Relaxed structures: Pm-3m TmTl(110) on Fm-3m SrO(100)

2 cells of TmTl(110) on 3 of SrO(100), with [001] along [011]; the film is strained by +4.2% and −1.8% in the plane and −0.1% along its normal. The learned potential PET-MAD placed the film on the substrate, for up to three pairs of terminations. DFT then relaxed up to 6 Å on each side of the interface, with the rest of the substrate held and the rest of the film rigid, and the same atoms of each slab alone.

The interface (21 O, 21 Sr, 10 Tl and 10 Tm atoms), relaxed in r2SCAN+rVV10:
62
Lattice="3.6408 0 0 0 10.9224 0 0 0 43.2" pbc="T T F"
Sr 3.64 0 6.867
O 1.819 1.816 6.938
Sr 3.64 3.641 6.867
O 1.819 5.457 6.938
Sr 3.64 7.282 6.867
O 1.819 9.098 6.938
O 3.639 0.001 9.418
Sr 1.821 1.822 9.417
O 3.639 3.642 9.418
Sr 1.821 5.463 9.417
O 3.639 7.283 9.418
Sr 1.821 9.104 9.417
Sr 0 0 11.999
O 1.82 1.82 11.999
Sr 0 3.641 11.999
O 1.82 5.461 11.999
Sr 0 7.282 11.999
O 1.82 9.102 11.999
O 0 0 14.573
Sr 1.82 1.82 14.573
O 0 3.641 14.573
Sr 1.82 5.461 14.573
O 0 7.282 14.573
Sr 1.82 9.102 14.573
Sr 0 0 17.147
O 1.82 1.82 17.147
Sr 0 3.641 17.147
O 1.82 5.461 17.147
Sr 0 7.282 17.147
O 1.82 9.102 17.147
Sr 1.821 1.798 19.621
O 0.001 3.709 19.689
O 0.001 10.838 19.718
Sr 1.821 5.455 19.757
Sr 1.821 9.106 19.776
O 0.001 7.277 19.909
O 1.822 1.799 21.933
Sr 0.001 3.465 22.242
Sr 0.001 0.175 22.349
Sr 0.002 7.26 22.584
O 1.822 5.294 22.737
O 1.822 9.231 22.811
Tm 1.823 4.81 24.891
Tm 1.823 9.549 24.974
Tl 0.005 1.981 25.367
Tl 0.003 7.158 25.754
Tm 1.825 1.246 27.917
Tl 0.004 3.939 27.924
Tl 0.004 9.512 27.933
Tm 1.824 6.734 28.164
Tl 0.004 1.393 30.614
Tm 1.824 4.123 30.614
Tl 0.004 6.854 30.614
Tm 1.824 9.584 30.614
Tm 1.822 1.403 33.294
Tl 0.002 4.137 33.294
Tm 1.822 6.864 33.294
Tl 0.002 9.598 33.294
Tm 1.819 4.138 35.971
Tm 1.819 9.6 35.971
Tl 3.638 1.407 36.132
Tl 3.638 6.868 36.132

The strained slab of Pm-3m TmTl(110) alone (10 Tl and 10 Tm atoms), relaxed in r2SCAN+rVV10:
20
Lattice="3.6408 0 0 0 10.9224 0 0 0 24" pbc="T T F"
Tl 0.006 1.998 6.588
Tl 0.006 7.459 6.585
Tm 1.827 4.632 6.728
Tm 1.827 10.092 6.729
Tl 0.005 4.188 9.322
Tl 0.005 9.649 9.323
Tm 1.824 1.461 9.376
Tm 1.824 6.922 9.375
Tl 0.005 1.212 11.967
Tm 1.826 3.943 11.967
Tl 0.005 6.674 11.967
Tm 1.826 9.404 11.967
Tm 1.823 1.223 14.646
Tl 0.004 3.957 14.647
Tm 1.823 6.684 14.646
Tl 0.004 9.418 14.647
Tm 1.82 3.958 17.323
Tm 1.82 9.419 17.323
Tl 3.639 1.227 17.484
Tl 3.639 6.688 17.484
